Relaxed point defects in KNa3Ga4Te6 (C2/m)

Each is one defect in a periodic cell, named by the atoms that it adds and removes. Nearby atoms may have rearranged, and its site needn't be the most stable one. Unless it was free, the lattice is the bulk crystal's, which may come from another functional.

One Ga vacancy (Ga15K4Na12Te24, charge -1), relaxed in r2SCAN+rVV10:
55
Lattice="-6.2702 6.5093 8.7467 -6.2702 -6.5093 8.7467 8.7588 6.5093 8.7409" pbc="T T T"
Na -1.17 2.189 4.16
Te 3.604 2.354 6.283
Te 0.173 0.009 6.392
Te -3.841 2.37 6.36
Te -0.09 4.204 6.396
Te -4.016 -2.332 6.814
Ga 1.25 2.19 7.5
Ga -2.493 4.33 7.544
Ga 4.995 4.318 7.455
K -2.414 0.064 8.771
Ga -6.269 2.206 9.93
Ga 1.231 2.194 9.937
Ga 4.97 4.329 9.9
Ga -2.519 4.324 9.99
Te -4.996 -4.069 10.694
Te -5.296 -0.116 10.684
Te -1.128 2.35 11.144
Te -4.909 4.169 11.14
Te 2.575 4.194 11.064
Te -1.394 6.48 11.08
Te 6.025 6.494 11.055
Na -3.861 -2.069 12.872
Na -7.533 -0.1 12.9
Na -3.89 6.652 12.915
Na -3.825 1.939 12.987
Na 0.051 0.067 13.209
Na -7.68 4.44 13.193
Na 0.059 8.46 13.21
Na 3.646 2.195 13.306
Na 0.077 4.445 13.307
Na 3.784 6.382 13.312
Te -9.807 -0.01 15.134
Te -2.397 -0.027 15.12
Te -6.357 2.339 15.078
Te -2.625 4.134 15.074
Te 1.123 10.699 15.071
Te 1.209 2.447 15.499
Te 1.513 6.398 15.485
Ga -1.282 2.132 16.247
Ga -4.993 4.32 16.238
Ga 2.484 8.719 16.246
Ga -8.727 2.184 16.271
K -1.372 6.547 17.398
K -5.033 0.057 17.475
Ga 2.487 4.277 17.453
K 2.489 12.872 17.471
Ga -8.771 2.128 18.691
Ga -1.321 2.186 18.668
Ga -5.056 4.325 18.689
Te 0.241 4.167 19.395
Te -3.7 2.339 19.843
Te -3.957 6.526 19.788
Te 0.044 8.853 19.794
Te -7.422 4.13 19.863
Na -2.313 4.458 21.671

One Ga vacancy (Ga15K4Na12Te24, charge -3), relaxed in r2SCAN+rVV10:
55
Lattice="-6.2702 6.5093 8.7467 -6.2702 -6.5093 8.7467 8.7588 6.5093 8.7409" pbc="T T T"
Na -1.16 2.112 4.22
Te 0.136 -0.01 6.44
Te -3.849 2.341 6.393
Te -0.08 4.168 6.404
Te -3.875 -2.393 6.504
Ga 1.274 2.159 7.51
Ga -2.5 4.315 7.528
Ga 5.006 4.352 7.479
K -2.602 -0.09 8.744
K 1.245 6.472 8.72
Ga -6.233 2.24 9.939
Ga 1.217 2.162 9.936
Ga 4.979 4.318 9.913
Ga -2.525 4.354 9.962
Te -5.256 0.057 10.949
Te -4.882 -4.137 10.982
Te -1.2 2.281 11.039
Te -4.956 4.338 11.036
Te -1.31 6.457 11.046
Te 6.029 6.498 11.021
Te -1.147 -2.363 11.122
Te 2.569 4.161 11.056
Na -7.583 -0.117 12.944
Na -3.887 2.052 12.945
Na -3.829 -2.036 12.973
Na -3.835 6.669 12.953
Na 0.049 0.137 13.221
Na 3.658 2.106 13.227
Na 0.034 4.478 13.198
Na 3.799 6.397 13.241
Na 0.113 8.561 13.25
Na -7.737 4.369 13.263
Te -2.477 -0.058 15.134
Te -6.288 2.263 15.126
Te -2.628 4.159 15.086
Te -2.59 8.799 15.131
Te -9.812 -0.01 15.166
Te 1.088 2.37 15.175
Te 1.477 6.558 15.234
Te 1.174 10.851 15.169
Ga -1.272 2.113 16.209
Ga -4.997 4.3 16.246
Ga 2.451 8.741 16.246
Ga -8.71 2.21 16.271
K -1.178 6.427 17.437
K 2.483 0.185 17.462
Ga 2.489 4.335 17.471
Ga -8.783 2.12 18.715
Ga -1.34 2.205 18.653
Ga -5.061 4.303 18.684
Te 0.096 4.108 19.686
Te -3.916 6.499 19.74
Te -3.767 2.259 19.785
Te 0.06 8.843 19.776
Na -2.321 4.367 21.657

One Ga vacancy (Ga15K4Na12Te24, charge -2, atomic moments summing to 0.6 μB), relaxed in r2SCAN+rVV10:
55
Lattice="-6.2702 6.5093 8.7467 -6.2702 -6.5093 8.7467 8.7588 6.5093 8.7409" pbc="T T T"
Na -1.154 2.164 4.176
Te 0.16 0.004 6.41
Te -3.843 2.364 6.369
Te -0.084 4.193 6.404
Te -3.949 -2.367 6.671
Ga 1.261 2.177 7.503
Ga -2.495 4.325 7.54
Ga 5 4.335 7.456
K -2.498 -0.002 8.759
Ga -6.247 2.233 9.937
Ga 1.229 2.18 9.933
Ga 4.977 4.324 9.897
Ga -2.52 4.338 9.982
Te -4.94 -4.105 10.807
Te -5.289 -0.033 10.805
Te 6.027 6.493 11.035
Te -1.154 2.322 11.102
Te -4.923 4.248 11.109
Te 2.574 4.183 11.053
Te -1.344 6.467 11.068
Na -3.859 -2.053 12.905
Na -7.572 -0.113 12.904
Na -3.86 1.954 12.948
Na -3.878 6.679 12.91
Na 0.09 8.474 13.239
Na 0.071 0.156 13.268
Na 3.634 2.163 13.281
Na -7.772 4.414 13.276
Na 0.063 4.458 13.28
Na 3.792 6.388 13.283
Te -9.808 -0.011 15.147
Te -2.452 -0.046 15.123
Te -6.315 2.306 15.088
Te -2.625 4.141 15.082
Te -2.632 8.834 15.068
Te 1.141 10.765 15.097
Te 1.148 2.4 15.371
Te 1.505 6.476 15.371
Ga -1.295 2.112 16.234
Ga -4.992 4.312 16.241
Ga 2.473 8.739 16.244
Ga -8.704 2.19 16.266
K -1.284 6.502 17.417
K -5.032 0.026 17.471
Ga 2.495 4.292 17.453
K 2.492 12.986 17.467
Ga -8.764 2.119 18.698
Ga -1.342 2.188 18.668
Ga -5.064 4.315 18.69
Te 0.176 4.133 19.52
Te -3.738 2.301 19.827
Te -3.947 6.514 19.774
Te 0.057 8.858 19.788
Te -7.423 4.134 19.869
Na -2.268 4.422 21.628

One Te vacancy (Ga16K4Na12Te23, charge +2), relaxed in r2SCAN+rVV10:
55
Lattice="-6.2702 6.5093 8.7467 -6.2702 -6.5093 8.7467 8.7588 6.5093 8.7409" pbc="T T T"
Na -1.277 1.877 4.316
Te 3.635 2.382 6.322
Te -3.836 -2.337 6.386
Te -3.841 2.352 6.418
Te 0.155 0.005 6.483
Ga 5.025 4.363 7.517
Ga 1.557 1.823 7.719
Ga -2.997 4.4 7.747
K -2.552 -0.06 8.74
Ga -6.282 -2.19 9.944
Ga 4.957 4.323 9.93
Ga -6.291 2.168 9.952
Ga 1.188 2.281 10.061
Ga -2.48 4.364 10.104
Te -4.981 4.24 11.013
Te 6.047 6.489 11.023
Te -4.928 -4.154 11.142
Te -1.147 -2.343 11.097
Te -5.199 -0.001 11.052
Te -1.23 2.271 11.05
Te 2.563 4.24 11.099
Te -1.366 6.533 11.05
Na -3.62 -1.956 12.984
Na -7.628 0.121 12.974
Na 0.045 -0.044 13.125
Na -3.821 2.101 13.104
Na 3.715 2.089 13.074
Na -7.562 4.374 13.096
Na -0.052 4.436 13.118
Na -3.763 6.489 13.099
Na 3.723 6.522 13.099
Na 0.094 8.591 13.131
Te -6.385 2.243 15.142
Te 1.148 2.331 15.086
Te -2.617 4.193 15.131
Te -9.845 0.014 15.16
Te -2.348 0.021 15.176
Te 1.414 6.476 15.161
Te 1.179 10.72 15.2
Ga -8.777 2.211 16.319
Ga -1.231 2.202 16.262
Ga -5.009 4.231 16.254
Ga 2.519 4.295 16.255
Ga 2.453 8.645 16.274
K -4.96 0.047 17.516
K 2.433 0.136 17.485
K -1.172 6.415 17.48
Ga -8.815 2.187 18.743
Ga -1.261 2.201 18.695
Ga -5.049 4.318 18.676
Te -3.926 6.536 19.671
Te -3.662 2.36 19.815
Te 0.034 8.819 19.76
Te 0.133 4.129 19.922
Na -2.551 4.468 21.836

One Te vacancy (Ga16K4Na12Te23, charge -2), relaxed in r2SCAN+rVV10:
55
Lattice="-6.2702 6.5093 8.7467 -6.2702 -6.5093 8.7467 8.7588 6.5093 8.7409" pbc="T T T"
K 0.009 0.017 0.054
Na -1.211 2.124 4.567
Te -3.858 2.308 6.363
Te -3.838 -2.223 6.499
Te 0.154 -0.016 6.469
Ga -1.929 4.334 7.011
Ga 0.97 2.665 7.113
Ga 5.034 4.27 7.54
K 1.142 6.236 8.734
K -2.522 0.139 8.804
Ga -2.428 4.243 9.582
Ga 1.165 2.192 9.66
Ga -6.309 -2.19 9.999
Ga -6.281 2.185 9.981
Ga 4.954 4.354 9.973
Te -4.858 4.175 10.972
Te -1.488 6.493 11.032
Te -4.947 -4.167 11.149
Te -1.202 -2.292 11.062
Te -1.146 2.344 11.136
Te 2.597 4.132 11.127
Te 6.118 6.51 11.066
Te -5.255 -0.026 11.158
Na -3.685 2.12 13.049
Na -0.02 0.049 13.063
Na -7.395 4.432 13.149
Na -0.003 4.457 13.09
Na -3.78 6.471 13.146
Na 3.744 6.513 13.147
Na -0.115 8.597 13.149
Na -3.656 -2.165 13.191
Na -7.693 0.035 13.181
Na 3.757 2.067 13.165
Te -2.365 -0.013 15.234
Te -10.021 0.063 15.225
Te -6.378 2.206 15.221
Te 1.141 2.321 15.195
Te -2.616 4.174 15.204
Te 1.346 6.489 15.231
Te -2.516 8.748 15.218
Te 1.196 10.716 15.212
Ga -8.856 2.162 16.278
Ga -1.265 2.181 16.332
Ga -5.056 4.29 16.288
Ga 2.493 4.334 16.307
Ga 2.547 8.654 16.285
K -1.271 6.484 17.557
Ga -8.8 2.166 18.714
Ga -5.038 4.312 18.712
Ga -1.311 2.151 18.764
Te -3.957 6.501 19.73
Te -3.757 2.219 19.791
Te 0.065 8.855 19.845
Te 0.059 4.144 19.922
Na -2.597 4.428 21.851

One Te vacancy (Ga16K4Na12Te23, charge +1, atomic moments summing to 0.5 μB), relaxed in r2SCAN+rVV10:
55
Lattice="-6.2702 6.5093 8.7467 -6.2702 -6.5093 8.7467 8.7588 6.5093 8.7409" pbc="T T T"
Na -1.244 1.948 4.377
Te -3.832 -2.363 6.398
Te -3.841 2.324 6.398
Te 3.596 2.361 6.406
Te 0.127 -0.002 6.456
Ga 1.1 2.337 7.422
Ga 4.99 4.337 7.515
Ga -2.864 4.335 7.724
K -2.526 -0.034 8.742
K 1.257 6.397 8.739
Ga 1.204 2.227 9.892
Ga 4.969 4.356 9.935
Ga -6.287 -2.191 9.96
Ga -6.264 2.163 9.963
Ga -2.425 4.316 10.112
Te -4.932 4.231 10.99
Te 6.091 6.512 11.026
Te -4.926 -4.17 11.128
Te -1.148 -2.341 11.061
Te -5.174 -0.012 11.065
Te -1.177 2.263 11.105
Te 2.586 4.165 11.099
Te -1.379 6.524 11.068
Na -3.6 -2.035 13.039
Na -7.596 0.139 12.989
Na 0.031 -0.039 13.135
Na 3.728 2.045 13.082
Na -3.77 2.106 13.095
Na -7.505 4.418 13.142
Na -0.005 4.426 13.117
Na -3.768 6.513 13.146
Na 3.729 6.473 13.07
Na -0.02 8.62 13.181
Te 1.156 2.318 15.123
Te -2.593 4.206 15.133
Te -9.798 -0.035 15.166
Te -2.349 0.029 15.192
Te -6.34 2.239 15.173
Te 1.417 6.475 15.174
Te 1.169 10.715 15.213
Ga -4.997 4.296 16.247
Ga -8.749 2.179 16.305
Ga -1.237 2.21 16.284
Ga 2.522 4.294 16.272
Ga 2.467 8.649 16.281
K 2.477 0.099 17.479
K -1.261 6.502 17.481
Ga -8.806 2.178 18.729
Ga -1.275 2.197 18.716
Ga -5.024 4.31 18.669
Te -3.963 6.523 19.715
Te -3.701 2.287 19.79
Te 0.073 8.858 19.783
Te 0.107 4.162 19.912
Na -2.592 4.422 21.826

One Te vacancy (Ga16K4Na12Te23, charge -1, atomic moments summing to 0.6 μB), relaxed in r2SCAN+rVV10:
55
Lattice="-6.2702 6.5093 8.7467 -6.2702 -6.5093 8.7467 8.7588 6.5093 8.7409" pbc="T T T"
Na -1.257 2.055 4.456
Te -3.827 -2.336 6.431
Te -3.814 2.293 6.383
Te 0.093 0 6.467
Te 3.434 2.416 6.473
Ga -1.875 4.097 7.301
Ga 0.72 2.58 7.366
Ga 4.944 4.31 7.534
K -2.542 0.045 8.783
K 1.21 6.328 8.781
Ga 1.118 2.203 9.836
Ga -2.427 4.219 9.774
Ga -6.3 -2.182 9.957
Ga -6.273 2.205 9.957
Ga 4.935 4.364 9.964
Te -4.879 4.206 10.977
Te -1.465 6.478 11.048
Te 6.128 6.523 11.005
Te -4.941 -4.168 11.093
Te -1.169 -2.319 11.051
Te -5.228 -0.005 11.095
Te -1.2 2.276 11.224
Te 2.583 4.119 11.161
Na -3.628 -2.035 13.035
Na 0.009 -0.006 13.108
Na -7.636 0.11 13.064
Na -3.757 2.152 13.1
Na -7.454 4.446 13.134
Na -0.006 4.446 13.104
Na 3.795 6.516 13.134
Na 3.808 1.965 13.165
Na -3.802 6.512 13.151
Na -0.195 8.581 13.196
Te -2.369 0.04 15.221
Te -6.323 2.245 15.198
Te 1.155 2.317 15.16
Te -2.588 4.24 15.186
Te 1.403 6.494 15.191
Te 1.112 10.669 15.184
Te -9.75 -0.121 15.256
Ga -8.78 2.114 16.266
Ga -1.249 2.217 16.303
Ga -5.019 4.326 16.279
Ga 2.515 4.316 16.27
Ga 2.546 8.669 16.268
K -12.483 0 17.447
K -1.289 6.594 17.467
Ga -8.785 2.157 18.699
Ga -1.296 2.192 18.732
Ga -5.013 4.322 18.702
Te -3.941 6.524 19.722
Te -3.72 2.269 19.813
Te 0.071 8.873 19.808
Te 0.075 4.187 19.879
Na -2.572 4.423 21.887

One interstitial K atom (Ga16K5Na12Te24, charge +1), relaxed in r2SCAN+rVV10:
57
Lattice="-6.2702 6.5093 8.7467 -6.2702 -6.5093 8.7467 8.7588 6.5093 8.7409" pbc="T T T"
Na -1.206 2.091 4.383
Te -3.879 -2.516 6.238
Te -3.905 2.538 6.202
Te 0.307 -0.007 6.318
Te -0.061 4.206 6.419
Ga 1.289 2.209 7.524
Ga -2.457 4.322 7.547
Ga 5.02 4.354 7.555
K -3.934 0.026 8.263
K -6.259 6.511 8.791
K -1.002 -0.023 9.279
Ga -6.25 -2.209 10.005
Ga -6.25 2.221 10.007
Ga 1.256 2.315 9.976
Ga -2.519 4.33 9.972
Ga 5.042 4.36 9.972
Te -1.374 6.506 10.98
Te -4.9 -4.208 11.111
Te -4.9 4.207 11.132
Te 2.644 4.221 11.113
Te 6.149 6.509 11.09
Te -5.267 0.004 11.214
Te -1.083 2.522 11.295
Na 3.698 1.936 13.032
Na -3.748 -2.098 13.148
Na -7.489 4.414 13.118
Na -3.606 6.509 13.101
Na 3.802 6.503 13.133
Na -7.624 -0.005 13.176
Na 0.003 0.007 13.154
Na -3.741 2.09 13.155
Na 0.097 4.585 13.243
Na 0.119 8.428 13.261
Te -6.33 2.3 15.145
Te -2.348 -0.001 15.184
Te 1.158 2.294 15.155
Te -2.561 4.184 15.219
Te -2.567 8.831 15.204
Te 1.153 10.741 15.176
Te -9.851 0.004 15.296
Te 1.515 6.511 15.302
Ga -1.237 2.148 16.3
Ga -8.711 2.18 16.304
Ga 2.543 4.202 16.297
Ga -4.981 4.285 16.271
Ga 2.536 8.824 16.296
K -4.974 -0.002 17.483
K -1.242 6.503 17.512
Ga -8.774 2.185 18.729
Ga -1.219 2.152 18.717
Ga -5.006 4.195 18.725
Te -3.987 6.513 19.73
Te -3.621 2.277 19.842
Te 0.098 4.181 19.817
Te 0.089 8.827 19.799
Te -7.328 3.968 20.076
Na -2.588 4.588 21.763

One interstitial Na atom (Ga16K4Na13Te24, charge +1), relaxed in r2SCAN+rVV10:
57
Lattice="-6.2702 6.5093 8.7467 -6.2702 -6.5093 8.7467 8.7588 6.5093 8.7409" pbc="T T T"
Na -1.166 2.047 4.485
Te -3.853 -2.296 6.424
Te -3.839 2.363 6.37
Te -0.09 4.269 6.445
Te 0.141 0.011 6.472
Ga 1.177 2.227 7.522
Ga -2.524 4.358 7.519
Ga 5.027 4.405 7.506
K -2.543 0.027 8.736
Ga -6.275 2.213 9.905
Ga -2.594 4.391 9.943
Ga -6.303 -2.178 9.963
Ga 1.034 2.224 9.967
Ga 5.047 4.503 9.952
Te -5.212 0.024 11.007
Te 6.148 6.6 11.013
Te -4.936 -4.165 11.074
Te -1.186 -2.294 11.081
Te -1.289 2.36 11.11
Te -4.993 4.224 11.071
Te 2.568 4.22 11.063
Te -1.461 6.538 11.05
Na -3.806 -2.029 13.103
Na -0.046 0.038 13.116
Na -7.548 0.064 13.094
Na -3.899 2.037 13.081
Na 3.722 2.093 13.14
Na -7.553 4.47 13.12
Na -0.017 4.496 13.084
Na -3.81 6.522 13.107
Na 3.82 6.521 13.07
Na -0.026 8.606 13.118
Te -2.677 4.135 15.036
Te -6.402 2.344 15.116
Te 1.12 2.373 15.123
Te 1.497 6.547 15.09
Te 1.146 10.741 15.136
Te -9.874 0.03 15.171
Te -2.39 0.042 15.209
Te -2.62 8.84 15.173
Ga 2.523 8.733 16.229
Ga -8.783 2.196 16.278
Ga -1.275 2.216 16.266
Ga -5.025 4.313 16.253
Ga 2.505 4.35 16.265
K 2.513 0.054 17.443
K -0.906 5.849 17.367
K -5.064 0.082 17.512
Na -2.408 8.462 18.081
Ga -8.806 2.211 18.699
Ga -1.3 2.254 18.71
Ga -5.072 4.302 18.673
Te -3.988 6.524 19.728
Te 0.054 8.855 19.748
Te -3.693 2.349 19.842
Te 0.138 4.099 20.01
Na -2.551 4.489 21.857

One interstitial Ga atom (Ga17K4Na12Te24, charge +1), relaxed in r2SCAN+rVV10:
57
Lattice="-6.2702 6.5093 8.7467 -6.2702 -6.5093 8.7467 8.7588 6.5093 8.7409" pbc="T T T"
Na -1.158 2.044 4.495
Te 3.586 2.445 6.155
Te -3.859 -2.314 6.423
Te -3.849 2.362 6.396
Te 0.149 0.008 6.508
Te -0.091 4.262 6.474
Ga 1.248 2.225 7.48
Ga -2.524 4.363 7.531
Ga 4.984 4.357 7.461
K -2.564 -0.005 8.735
Ga -6.295 2.219 9.9
Ga -2.587 4.393 9.948
Ga 5.022 4.446 9.944
Ga -6.324 -2.187 9.95
Ga 1.102 2.201 9.963
Te -5.239 0.027 10.993
Te -1.267 2.339 11.043
Te 6.16 6.566 10.966
Te -4.95 -4.166 11.061
Te -1.176 -2.291 11.083
Te -4.986 4.192 11.091
Te 2.566 4.216 11.123
Te -1.461 6.536 11.067
Na -3.857 -1.919 13.01
Na -0.066 0.026 13.13
Na -7.531 0.051 13.114
Na -3.869 2.044 13.101
Na 3.733 2.065 13.149
Na -7.54 4.47 13.144
Na -0.071 4.465 13.095
Na -3.832 6.489 13.094
Na 3.863 6.547 13.098
Na 0.02 8.609 13.101
Te -6.385 2.342 15.147
Te 1.121 2.352 15.118
Te -2.646 4.163 15.066
Te 1.476 6.538 15.082
Te -9.858 0.031 15.166
Te -2.401 0.051 15.241
Te 1.137 10.751 15.159
Ga 2.498 8.719 16.226
Ga -8.774 2.196 16.296
Ga -1.262 2.222 16.279
Ga -4.999 4.308 16.274
Ga 2.487 4.341 16.253
K -12.48 0.038 17.448
K -0.923 5.942 17.442
K -5.063 0.062 17.541
Ga -2.499 8.611 17.965
Ga -8.807 2.213 18.719
Ga -1.287 2.244 18.716
Ga -5.056 4.295 18.691
Te -3.681 2.33 19.85
Te -3.974 6.501 19.781
Te 0.066 8.869 19.8
Te 0.134 4.088 20.023
Na -2.542 4.475 21.871

One interstitial Ga atom (Ga17K4Na12Te24, charge +3), relaxed in r2SCAN+rVV10:
57
Lattice="-6.2702 6.5093 8.7467 -6.2702 -6.5093 8.7467 8.7588 6.5093 8.7409" pbc="T T T"
Na -1.268 1.929 4.345
Te -3.904 -2.36 6.398
Te 0.033 0.023 6.537
Te -3.802 2.208 6.498
Te -0.001 4.339 7.207
Ga 5.008 4.35 7.387
Ga 1.376 2.019 7.563
Ga -2.682 4.281 7.58
K -2.623 -0.133 8.856
Ga 5.004 4.409 9.795
Ga 0.112 4.559 9.884
Ga -6.27 -2.203 9.992
Ga 1.49 1.827 9.969
Ga -6.424 2.153 10
Ga -2.987 4.358 9.974
Te -1.076 2.436 10.953
Te 2.509 4.161 10.989
Te -1.462 6.442 10.954
Te 6.047 6.512 10.988
Te -4.855 -4.216 11.104
Te -5.29 0.011 11.14
Te -1.118 -2.344 11.188
Te -5.193 4.2 11.232
Na -3.734 -2.038 13.093
Na 0.218 -0.027 13.126
Na -7.692 0.119 13.068
Na -3.795 2.072 13.089
Na -7.806 4.506 13.099
Na 3.767 6.476 13.12
Na 3.704 1.965 13.199
Na -3.899 6.461 13.199
Na 0.067 8.561 13.189
Na -0.131 4.489 13.3
Te -2.21 0.041 14.988
Te -6.45 2.457 14.958
Te -2.602 8.81 15.084
Te 1.132 2.36 15.151
Te -2.674 4.183 15.157
Te 1.474 6.506 15.193
Te 1.202 10.699 15.188
Te -9.877 -0.015 15.255
Ga -8.741 2.2 16.224
Ga -1.251 2.203 16.28
Ga -5.07 4.329 16.281
Ga 2.495 4.311 16.31
Ga 2.493 8.683 16.321
K -4.653 0.71 17.228
K -1.162 6.417 17.432
K 2.446 0.07 17.491
Ga -8.769 2.33 18.639
Ga -1.296 2.22 18.723
Ga -5.034 4.23 18.727
Te -3.725 6.296 19.83
Te -0.138 8.851 19.753
Te 0.13 4.127 19.929
Te -3.65 2.314 19.96
Na -2.427 4.336 22

One interstitial Ga atom (Ga17K4Na12Te24, charge -1), loosely relaxed in r2SCAN+rVV10:
57
Lattice="-6.2702 6.5093 8.7467 -6.2702 -6.5093 8.7467 8.7588 6.5093 8.7409" pbc="T T T"
Na -1.229 2.077 4.32
Te -3.894 -2.294 6.316
Te 0.187 0.022 6.426
Te -0.114 4.143 6.377
Te -3.843 2.352 6.455
Ga 4.999 4.348 7.543
Ga 1.27 2.196 7.571
Ga -2.519 4.308 7.904
K -2.603 -0.044 8.618
Ga -0.374 4.081 9.703
Ga -6.274 -2.155 9.937
Ga 1.404 1.916 10.03
Ga -6.391 2.167 9.956
Ga 4.937 4.334 9.967
Ga -2.67 4.298 10.664
Te -4.873 -4.119 11.017
Te 6.063 6.551 10.978
Te -1.379 6.822 10.972
Te -1.15 -1.974 11.12
Te -5.202 0.036 11.063
Te -0.959 1.564 11.143
Te -5.332 4.315 11.069
Te 2.58 4.088 11.182
Na -3.771 2.157 12.963
Na -0.222 4.284 12.958
Na -3.753 6.58 13.043
Na -3.816 -2.06 13.149
Na -7.663 4.451 13.126
Na 3.79 6.56 13.101
Na -0.095 8.74 13.068
Na -7.544 -0.007 13.167
Na 3.789 1.961 13.198
Na 0.395 -0.101 13.265
Te 1.416 6.525 15.05
Te -2.261 0.006 15.102
Te -6.378 2.376 15.088
Te 1.126 2.405 15.129
Te -2.641 4.182 15.092
Te -2.589 8.845 15.163
Te -9.786 0.025 15.348
Te 1.18 10.693 15.251
Ga -1.279 2.199 16.25
Ga 2.495 4.405 16.24
Ga -8.753 2.298 16.327
Ga -5.036 4.337 16.276
Ga 2.516 8.626 16.272
K -1.108 6.464 17.317
K -4.911 0.128 17.366
K 2.488 0.136 17.442
Ga -1.348 2.226 18.683
Ga -8.64 2.485 18.75
Ga -5.016 4.359 18.724
Te -3.521 6.33 19.696
Te -3.739 2.291 19.84
Te 0.067 4.206 19.791
Te -0.056 8.774 19.781
Na -2.435 4.399 21.94

One interstitial Ga atom (Ga17K4Na12Te24, charge -3), loosely relaxed in r2SCAN+rVV10:
57
Lattice="-6.2702 6.5093 8.7467 -6.2702 -6.5093 8.7467 8.7588 6.5093 8.7409" pbc="T T T"
Na -1.176 2.119 4.312
Te -3.814 2.399 6.29
Te -0.06 4.204 6.325
Te -3.845 -2.206 6.405
Te 0.209 0.052 6.434
Ga -2.526 4.543 7.489
Ga 1.439 2.282 7.587
Ga 5.119 4.288 7.585
K -6.085 -6.315 8.649
K -2.479 0.173 8.678
K 1.024 6.409 8.775
Ga -6.381 -2.212 9.925
Ga -2.452 4.104 9.934
Ga -6.289 2.254 9.98
Ga 1.035 2.313 10.048
Ga 5.08 4.349 9.997
Te -5.297 -0.033 10.887
Te 6.255 6.574 10.946
Te -4.997 4.316 10.991
Te 2.708 4.336 11.042
Te -1.493 6.449 11.043
Te -4.886 -4.081 11.098
Ga -0.839 3.069 11.455
Te -1.836 0.77 11.89
Na 3.675 2.215 13.001
Na 3.816 6.572 13.045
Na 0.028 8.662 13.012
Na -3.575 -1.757 13.073
Na -7.443 -0.048 13.115
Na -7.447 4.489 13.112
Na -3.792 6.543 13.074
Na -3.961 2.331 13.16
Na 0.452 -0.058 13.36
Na 0.036 4.897 13.366
Te -9.991 0.128 14.818
Te 1.119 2.413 15.049
Te -2.434 8.905 14.965
Te -6.384 2.317 15.159
Te -2.592 4.243 15.198
Te 1.27 10.759 15.195
Te 1.473 6.613 15.282
Te -2.445 -0.052 15.588
Ga -8.896 2.144 16.164
Ga -1.252 2.189 16.265
Ga 2.509 4.334 16.256
Ga -5.031 4.358 16.259
Ga 2.651 8.776 16.305
K -1.266 6.668 17.456
Ga -8.756 2.031 18.598
Ga -1.275 2.198 18.681
Ga -5.063 4.361 18.67
Te -7.501 4.075 19.622
Te -3.742 2.247 19.697
Te -3.89 6.525 19.67
Te -0.013 4.244 19.795
Te 0.102 8.825 19.89
Na -2.589 4.42 21.711

One interstitial Ga atom (Ga17K4Na12Te24, charge +2, atomic moments summing to 0.6 μB), relaxed in r2SCAN+rVV10:
57
Lattice="-6.2702 6.5093 8.7467 -6.2702 -6.5093 8.7467 8.7588 6.5093 8.7409" pbc="T T T"
Na -1.25 2.061 4.424
Te -3.897 -2.342 6.421
Te 0.07 -0.006 6.528
Te -3.824 2.243 6.491
Te -0.05 4.248 6.712
Ga 1.328 2.072 7.535
Ga 5.012 4.334 7.465
Ga -2.607 4.297 7.556
K -2.586 -0.091 8.837
Ga 0.118 4.537 9.684
Ga 5.002 4.376 9.883
Ga -6.305 -2.191 9.991
Ga 1.425 1.931 9.963
Ga -6.377 2.145 9.995
Ga -2.829 4.367 9.977
Te -1.108 2.397 11.013
Te -1.501 6.509 11.035
Te 6.066 6.523 11.021
Te -4.923 -4.191 11.111
Te -5.255 -0.003 11.116
Te 2.59 4.11 11.089
Te -1.153 -2.323 11.179
Te -5.096 4.178 11.179
Na -3.788 -2.062 13.136
Na -7.611 0.026 13.133
Na 0.179 -0.016 13.119
Na -3.793 2.053 13.109
Na -7.741 4.509 13.104
Na 3.771 6.487 13.132
Na 3.745 1.968 13.195
Na -3.882 6.482 13.177
Na 0.026 8.575 13.184
Na -0.09 4.486 13.264
Te -2.222 0.012 15.039
Te -6.469 2.431 14.996
Te -2.592 8.807 15.123
Te 1.133 2.349 15.165
Te -2.664 4.169 15.165
Te 1.45 6.511 15.185
Te 1.187 10.7 15.197
Te -9.886 -0.005 15.266
Ga -8.769 2.205 16.277
Ga -1.257 2.186 16.288
Ga -5.066 4.304 16.287
Ga 2.487 4.324 16.309
Ga 2.492 8.684 16.317
K -4.721 0.609 17.248
K -1.185 6.452 17.437
K 2.454 0.042 17.51
Ga -1.308 2.202 18.727
Ga -8.806 2.285 18.701
Ga -5.061 4.234 18.726
Te -3.788 6.345 19.78
Te -0.054 8.836 19.793
Te 0.073 4.161 19.894
Te -3.671 2.316 19.951
Na -2.458 4.372 21.978

One interstitial Ga atom (Ga17K4Na12Te24, charge -2, atomic moments summing to 0.5 μB), loosely relaxed in r2SCAN+rVV10:
57
Lattice="-6.2702 6.5093 8.7467 -6.2702 -6.5093 8.7467 8.7588 6.5093 8.7409" pbc="T T T"
Na -1.24 2.12 4.324
Te -0.053 4.197 6.312
Te -3.805 2.352 6.372
Te -3.858 -2.183 6.478
Te 0.184 0.056 6.453
Ga 1.52 2.258 7.416
Ga -2.519 4.527 7.423
Ga 5.111 4.257 7.581
K -6.143 -6.29 8.703
K -2.435 0.183 8.846
K 1.021 6.397 8.81
Ga 1.306 2.212 9.84
Ga -2.514 4.378 9.848
Ga -6.38 -2.138 9.949
Ga -6.277 2.199 9.947
Ga 5.07 4.292 10.003
Ga -0.851 2.854 10.617
Te -4.991 4.314 10.908
Te -1.158 -2.315 10.972
Te -5.237 -0.008 10.977
Te 2.658 4.234 11.038
Te 6.19 6.539 10.98
Te -4.922 -4.031 11.138
Te -1.518 6.543 11.077
Te -1.816 1.232 12.226
Na 0.115 8.657 13.014
Na -3.564 -1.742 13.081
Na 3.72 2.215 13.063
Na -0.122 4.4 13.133
Na -3.829 6.539 13.086
Na 3.796 6.551 13.057
Na -7.451 -0.022 13.15
Na -4.184 2.496 13.233
Na -7.51 4.514 13.171
Na 0.436 -0.201 13.267
Te -9.97 0.14 14.919
Te -2.389 8.891 14.871
Te 1.144 2.341 15.085
Te 1.403 6.528 15.122
Te -6.414 2.338 15.249
Te -2.563 4.274 15.262
Te 1.292 10.75 15.258
Te -2.464 -0.09 15.602
Ga -8.901 2.197 16.257
Ga -1.253 2.158 16.262
Ga 2.457 4.339 16.265
Ga -5.012 4.381 16.283
Ga 2.575 8.653 16.264
K -1.192 6.72 17.441
Ga -8.803 2.179 18.695
Ga -1.25 2.203 18.68
Ga -5.008 4.368 18.689
Te -3.712 2.263 19.717
Te -3.808 6.526 19.686
Te -0.017 4.26 19.813
Te 0.149 8.831 19.936
Na -2.536 4.377 21.781
